Relaxed surfaces of W2Ti3O12 (C2/m)

Miller indices refer to the conventional cell with roughly a = 7.5 Å, b = 7.5 Å, c = 15.2 Å, beta = 97.1°. A slab's termination, or an adsorbate's site, needn't be the most stable one. Unless it was free, the lattice is the bulk crystal's, which may come from another functional.

A (001) slab with H added as an adsorbate (1 H, 24 O, 6 Ti and 4 W atoms, net moment 1 μB), relaxed in r2SCAN+U with the first 12 atoms held:
35
Lattice="5.3531 0 0 0.0593 5.3528 0 0 0 28.1871" pbc="T T F"
O 3.971 1.303 6.072
O 1.315 3.975 6.089
Ti 2.793 0.155 6.63
Ti 0.146 2.812 6.633
O 1.311 1.32 6.998
O 4.01 3.997 7.004
O 2.712 0.114 8.614
O 0.057 2.681 8.619
Ti 3.897 3.888 8.978
W 1.241 1.247 9.135
O 2.633 2.7 9.06
O 0.074 5.34 9.066
O 1.34 1.322 10.926
O 4.06 4.054 10.922
W 4.057 3.823 12.69
O 2.881 2.481 12.783
O 0.218 2.824 12.826
O 5.193 0.137 12.913
O 2.585 5.172 12.868
W 1.316 1.159 13.004
O 1.411 1.394 14.771
O 4.01 3.969 14.764
O 5.136 0.251 16.521
W 4.132 4.201 16.537
Ti 1.472 1.56 16.717
O 2.862 2.614 16.755
O 2.555 5.216 17.044
O 0.144 2.961 17.064
O 1.242 1.247 18.671
O 4.076 4.211 18.677
Ti 2.589 5.269 19.012
Ti 0.109 2.833 19.085
O 3.754 1.493 19.655
H 3.08 2.191 19.725
O 1.491 3.979 19.715

A (001) slab with H added as an adsorbate (1 H, 24 O, 6 Ti and 4 W atoms), relaxed in r2SCAN+U with the first 12 atoms held:
35
Lattice="5.3531 0 0 0.0593 5.3528 0 0 0 28.1871" pbc="T T F"
O 3.971 1.303 6.072
O 1.315 3.975 6.089
Ti 2.793 0.155 6.63
Ti 0.146 2.812 6.633
O 1.311 1.32 6.998
O 4.01 3.997 7.004
O 2.712 0.114 8.614
O 0.057 2.681 8.619
Ti 3.897 3.888 8.978
W 1.241 1.247 9.135
O 2.633 2.7 9.06
O 0.074 5.34 9.066
O 1.348 1.345 10.927
O 4.047 4.027 10.92
W 4.065 4.039 12.689
O 2.671 0.01 12.903
O 5.344 0.03 12.873
O 0.042 2.708 12.897
O 2.715 2.682 12.904
W 1.358 1.36 12.996
O 1.331 1.334 14.849
O 4.073 4.042 14.89
W 4.086 4.046 16.638
Ti 1.396 1.385 16.651
O 2.716 2.675 16.818
O 5.386 5.334 16.878
O 5.323 2.638 17.262
O 2.683 5.282 17.262
O 4.034 3.992 18.975
O 1.566 1.55 19.092
H 2.263 2.231 19.134
Ti 5.208 2.587 19.181
Ti 2.641 5.173 19.182
O 4.115 1.331 19.697
O 1.371 4.104 19.714

A (001) slab with H added as an adsorbate (1 H, 24 O, 6 Ti and 4 W atoms, net moment 1 μB), relaxed in r2SCAN+U with the first 12 atoms held:
35
Lattice="5.3531 0 0 0.0593 5.3528 0 0 0 28.1871" pbc="T T F"
O 3.971 1.303 6.072
O 1.315 3.975 6.089
Ti 2.793 0.155 6.63
Ti 0.146 2.812 6.633
O 1.311 1.32 6.998
O 4.01 3.997 7.004
O 2.712 0.114 8.614
O 0.057 2.681 8.619
Ti 3.897 3.888 8.978
W 1.241 1.247 9.135
O 2.633 2.7 9.06
O 0.074 5.34 9.066
O 1.369 1.342 10.921
O 4.007 3.998 10.938
W 4.046 3.814 12.719
O 5.16 0.151 12.789
O 0.217 2.828 12.815
O 2.874 2.47 12.892
O 2.558 5.16 12.869
W 1.286 1.143 12.97
O 1.263 1.303 14.754
O 4.123 4.095 14.77
O 2.589 2.85 16.522
Ti 1.445 1.57 16.627
W 4.158 4.172 16.581
O 0.115 5.336 16.774
O 2.708 0.091 17.066
O 5.202 2.624 17.051
O 3.909 3.955 18.621
O 1.512 1.596 18.764
H 2.112 2.301 19.079
Ti 2.632 5.219 19.077
Ti 5.047 2.454 19.151
O 1.377 4.156 19.639
O 3.887 1.194 19.749

A (001) slab with H added as an adsorbate (1 H, 24 O, 6 Ti and 4 W atoms, net moment 1 μB), relaxed in r2SCAN+U with the first 12 atoms held:
35
Lattice="5.3531 0 0 0.0593 5.3528 0 0 0 28.1871" pbc="T T F"
O 3.971 1.303 6.072
O 1.315 3.975 6.089
Ti 2.793 0.155 6.63
Ti 0.146 2.812 6.633
O 1.311 1.32 6.998
O 4.01 3.997 7.004
O 2.712 0.114 8.614
O 0.057 2.681 8.619
Ti 3.897 3.888 8.978
W 1.241 1.247 9.135
O 2.633 2.7 9.06
O 0.074 5.34 9.066
O 1.371 1.341 10.922
O 4.008 4 10.938
W 4.047 3.816 12.719
O 5.165 0.149 12.793
O 0.218 2.828 12.815
O 2.874 2.472 12.889
O 2.561 5.162 12.874
W 1.287 1.145 12.969
O 1.266 1.311 14.753
O 4.129 4.091 14.773
O 2.818 2.624 16.522
Ti 1.528 1.483 16.626
W 4.168 4.159 16.585
O 5.306 0.092 16.765
O 0.065 2.745 17.077
O 2.652 5.243 17.056
O 3.956 3.919 18.625
O 1.582 1.567 18.773
H 2.295 2.175 19.048
Ti 5.218 2.638 19.089
Ti 2.485 5.094 19.157
O 4.151 1.379 19.636
O 1.203 3.952 19.751

A (001) slab with H added as an adsorbate (1 H, 24 O, 6 Ti and 4 W atoms, net moment 1 μB), relaxed in r2SCAN+U with the first 12 atoms held:
35
Lattice="5.3531 0 0 0.0593 5.3528 0 0 0 28.1871" pbc="T T F"
O 3.971 1.303 6.072
O 1.315 3.975 6.089
Ti 2.793 0.155 6.63
Ti 0.146 2.812 6.633
O 1.311 1.32 6.998
O 4.01 3.997 7.004
O 2.712 0.114 8.614
O 0.057 2.681 8.619
Ti 3.897 3.888 8.978
W 1.241 1.247 9.135
O 2.633 2.7 9.06
O 0.074 5.34 9.066
O 1.345 1.322 10.926
O 4.05 4.053 10.922
W 4.049 3.846 12.686
O 2.861 2.509 12.804
O 0.202 2.821 12.821
O 5.201 0.135 12.912
O 2.601 5.201 12.886
W 1.309 1.181 13.027
O 1.381 1.397 14.793
O 4.029 3.963 14.769
W 4.15 4.105 16.533
O 0.061 5.345 16.588
Ti 1.511 1.453 16.782
O 2.766 2.692 16.794
O 5.323 2.696 17.134
O 2.75 5.255 17.109
O 1.282 1.272 18.689
O 4.273 4.215 18.846
Ti 5.317 2.499 19.148
H 4.926 4.893 19.102
Ti 2.478 5.115 19.218
O 4.072 1.434 19.71
O 1.297 3.86 19.785

A (001) slab with H added as an adsorbate (1 H, 24 O, 6 Ti and 4 W atoms, net moment 1 μB), relaxed in r2SCAN+U with the first 12 atoms held:
35
Lattice="5.3531 0 0 0.0593 5.3528 0 0 0 28.1871" pbc="T T F"
O 3.971 1.303 6.072
O 1.315 3.975 6.089
Ti 2.793 0.155 6.63
Ti 0.146 2.812 6.633
O 1.311 1.32 6.998
O 4.01 3.997 7.004
O 2.712 0.114 8.614
O 0.057 2.681 8.619
Ti 3.897 3.888 8.978
W 1.241 1.247 9.135
O 2.633 2.7 9.06
O 0.074 5.34 9.066
O 1.334 1.334 10.941
O 4.058 4.044 10.906
W 3.977 3.934 12.675
O 2.81 2.568 12.862
O 0.136 2.896 12.917
O 2.675 5.241 12.925
O 5.225 0.163 12.959
W 1.262 1.282 12.954
O 1.394 1.401 14.925
O 4.015 3.983 14.894
W 4.074 4.052 16.612
Ti 1.425 1.435 16.658
O 5.354 5.309 16.835
O 2.723 2.723 16.951
O 5.276 2.655 17.261
O 2.705 5.279 17.257
O 1.307 1.316 18.974
Ti 5.266 2.473 19.182
O 4.24 4.209 19.154
H 4.951 4.871 19.237
Ti 2.525 5.263 19.182
O 3.995 1.406 19.709
O 1.428 4.009 19.69

A (001) slab with H added as an adsorbate (1 H, 24 O, 6 Ti and 4 W atoms, net moment 1 μB), relaxed in r2SCAN+U with the first 12 atoms held:
35
Lattice="5.3531 0 0 0.0593 5.3528 0 0 0 28.1871" pbc="T T F"
O 3.971 1.303 6.072
O 1.315 3.975 6.089
Ti 2.793 0.155 6.63
Ti 0.146 2.812 6.633
O 1.311 1.32 6.998
O 4.01 3.997 7.004
O 2.712 0.114 8.614
O 0.057 2.681 8.619
Ti 3.897 3.888 8.978
W 1.241 1.247 9.135
O 2.633 2.7 9.06
O 0.074 5.34 9.066
O 1.339 1.335 10.933
O 4.066 4.038 10.923
W 4.094 3.996 12.696
O 5.21 0.098 12.926
O 2.858 2.63 12.892
O 0.172 2.807 12.922
O 2.636 5.287 12.943
W 1.373 1.319 12.961
O 1.362 1.379 14.926
O 4.041 4.007 14.918
Ti 1.346 1.373 16.652
W 4.053 4.047 16.653
O 5.204 0.09 16.823
O 2.83 2.653 16.902
O 0.12 2.827 17.27
O 2.624 5.264 17.265
O 1.272 1.318 19.042
O 4.092 4.111 19.023
Ti 0.145 2.764 19.158
Ti 2.635 5.258 19.156
O 3.866 1.52 19.77
H 3.185 2.212 19.812
O 1.431 3.975 19.751

A (001) slab with H added as an adsorbate (1 H, 24 O, 6 Ti and 4 W atoms, net moment 1 μB), relaxed in r2SCAN+U with the first 12 atoms held:
35
Lattice="5.3531 0 0 0.0593 5.3528 0 0 0 28.1871" pbc="T T F"
O 3.971 1.303 6.072
O 1.315 3.975 6.089
Ti 2.793 0.155 6.63
Ti 0.146 2.812 6.633
O 1.311 1.32 6.998
O 4.01 3.997 7.004
O 2.712 0.114 8.614
O 0.057 2.681 8.619
Ti 3.897 3.888 8.978
W 1.241 1.247 9.135
O 2.633 2.7 9.06
O 0.074 5.34 9.066
O 1.332 1.341 10.939
O 4.06 4.039 10.913
W 3.981 3.933 12.686
W 1.263 1.284 12.948
O 2.829 2.554 12.867
O 0.156 2.911 12.924
O 2.662 5.229 12.925
O 5.217 0.178 12.958
O 1.409 1.409 14.912
O 4.028 3.997 14.921
Ti 1.453 1.445 16.637
W 4.101 4.089 16.648
O 5.216 0.098 16.802
O 2.856 2.628 16.93
O 2.617 5.231 17.246
O 0.128 2.824 17.254
O 1.266 1.292 19.028
O 4.103 4.109 19.008
Ti 0.132 2.732 19.137
Ti 2.62 5.226 19.139
O 3.861 1.51 19.738
O 1.435 3.942 19.736
H 3.176 2.197 19.774

A (001) slab with H added as an adsorbate (1 H, 24 O, 6 Ti and 4 W atoms, net moment 1 μB), relaxed in r2SCAN+U with the first 12 atoms held:
35
Lattice="5.3531 0 0 0.0593 5.3528 0 0 0 28.1871" pbc="T T F"
O 3.971 1.303 6.072
O 1.315 3.975 6.089
Ti 2.793 0.155 6.63
Ti 0.146 2.812 6.633
O 1.311 1.32 6.998
O 4.01 3.997 7.004
O 2.712 0.114 8.614
O 0.057 2.681 8.619
Ti 3.897 3.888 8.978
W 1.241 1.247 9.135
O 2.633 2.7 9.06
O 0.074 5.34 9.066
O 1.344 1.32 10.926
O 4.056 4.051 10.925
W 4.06 3.82 12.695
O 2.887 2.473 12.786
O 0.224 2.825 12.818
O 5.191 0.139 12.907
O 2.582 5.167 12.872
W 1.315 1.156 12.997
O 1.403 1.401 14.764
O 4.026 3.967 14.766
O 5.192 0.205 16.534
W 4.159 4.18 16.547
Ti 1.542 1.497 16.699
O 2.926 2.557 16.732
O 2.603 5.183 17.049
O 0.207 2.922 17.059
O 1.225 1.318 18.662
O 4.158 4.097 18.667
Ti 0.07 2.748 19.008
Ti 2.541 5.169 19.088
O 3.891 1.558 19.666
H 3.173 2.207 19.744
O 1.373 3.841 19.737

A (001) slab (24 O, 6 Ti and 4 W atoms), relaxed in r2SCAN+U with the first 12 atoms held:
34
Lattice="5.3531 0 0 0.0593 5.3528 0 0 0 28.1871" pbc="T T F"
O 3.971 1.303 6.072
O 1.315 3.975 6.089
Ti 2.793 0.155 6.63
Ti 0.146 2.812 6.633
O 1.311 1.32 6.998
O 4.01 3.997 7.004
O 2.712 0.114 8.614
O 0.057 2.681 8.619
Ti 3.897 3.888 8.978
W 1.241 1.247 9.135
O 2.633 2.7 9.06
O 0.074 5.34 9.066
O 1.354 1.329 10.924
O 4.043 4.028 10.928
W 4.057 3.826 12.699
O 2.879 2.484 12.833
O 0.219 2.826 12.824
O 5.186 0.141 12.866
O 2.585 5.174 12.876
W 1.308 1.157 13.002
O 1.349 1.357 14.773
O 4.07 4.019 14.775
O 5.327 0.051 16.626
O 2.754 2.706 16.643
W 4.16 4.145 16.563
Ti 1.5 1.511 16.72
O 5.333 2.706 17.085
O 2.692 5.287 17.079
O 1.385 1.394 18.695
O 4.09 4.078 18.699
Ti 5.251 2.582 19.069
Ti 2.605 5.24 19.066
O 4.082 1.423 19.615
O 1.43 4.089 19.623
